Relaxed structures: GaSb/In0.5625Al0.4375As0.1875Sb0.8125 on GaSb(001)

Each layer is strained to the substrate's lattice, and an alloy is one quasirandom cell.

A superlattice of the two layers (Al9As4Ga24In15Sb44), relaxed in r2SCAN:
96
Lattice="8.6394 0 0 0 8.6394 0 0 0 37.6552" pbc="T T T"
Ga 0.012 8.556 0.723
Ga 0.012 4.423 0.755
Ga 4.317 8.63 0.835
Ga 4.316 4.336 0.85
Sb 2.141 4.335 2.328
Sb 6.506 4.357 2.308
Sb 2.137 8.63 2.312
Sb 6.51 8.609 2.293
Ga 2.133 2.16 3.823
Ga 6.51 2.16 3.787
Ga 2.155 6.486 3.848
Ga 6.487 6.486 3.854
Sb 4.329 2.159 5.308
Sb 8.632 2.159 5.358
Sb 0.003 6.482 5.369
Sb 4.32 6.483 5.357
Ga -0.001 0.002 6.876
Ga 4.322 0.011 6.859
Ga 4.322 4.31 6.859
Ga 8.639 4.318 6.874
Sb 2.163 0.003 8.384
Sb 6.477 0.001 8.385
Sb 2.161 4.315 8.387
Sb 6.479 4.317 8.389
Ga 2.157 2.156 9.907
Ga 6.482 2.156 9.905
Ga 2.158 6.481 9.907
Ga 6.481 6.481 9.905
Sb 8.638 2.15 11.429
Sb 4.32 2.156 11.413
Sb 4.322 6.48 11.42
Sb 8.636 6.485 11.439
Ga 4.321 0.002 12.934
Ga 4.322 4.314 12.926
Ga 8.635 4.31 12.944
Ga 8.636 0.005 12.978
Sb 2.168 4.31 14.444
Sb 2.182 0.003 14.473
Sb 6.455 0.01 14.486
Sb 6.469 4.301 14.458
Ga 2.191 2.169 15.99
Ga 6.444 2.168 16.028
Ga 2.174 6.464 15.966
Ga 6.46 6.463 15.967
Sb 8.636 6.469 17.438
Sb 0.015 2.156 17.465
Sb 4.316 6.407 17.508
Sb 4.297 2.221 17.595
In 0.015 4.322 19.186
Al 4.299 4.358 19.175
In 0.02 8.622 19.177
In 4.298 8.589 19.23
Sb 6.388 4.335 20.778
Sb 2.244 4.429 20.84
Sb 6.503 8.619 20.902
Sb 2.131 8.518 20.965
In 2.194 2.19 22.48
In 6.438 2.196 22.542
Al 2.073 6.43 22.576
In 6.549 6.433 22.603
As 0.113 6.371 24.081
Sb 0.025 2.258 24.189
Sb 4.21 6.467 24.152
Sb 4.287 2.153 24.299
Al 0.07 4.461 25.646
Al 4.273 4.363 25.748
In 0.072 8.513 25.664
Al 4.265 8.579 25.743
Sb 6.513 4.4 27.13
Sb 6.411 8.567 27.24
Sb 2.145 4.387 27.325
Sb 2.245 8.575 27.436
Al 2.183 2.194 28.815
In 6.451 2.2 28.817
Al 2.18 6.441 29.026
In 6.452 6.439 29.017
Sb 0.094 2.161 30.385
As 0.102 6.466 30.363
Sb 4.216 2.269 30.508
As 4.209 6.377 30.467
In 0.056 4.42 31.999
Al 4.253 4.474 32.021
In 0.065 8.529 31.975
In 4.256 8.52 32.011
Sb 6.401 4.404 33.553
Sb 6.498 8.583 33.633
Sb 2.227 4.483 33.732
Sb 2.138 8.495 33.811
In 6.459 2.196 35.23
In 2.174 2.19 35.284
In 6.569 6.465 35.419
Al 2.053 6.463 35.484
Sb 4.333 2.168 37.017
Sb 8.623 2.186 36.971
As 0.074 6.471 36.974
Sb 4.248 6.478 36.981
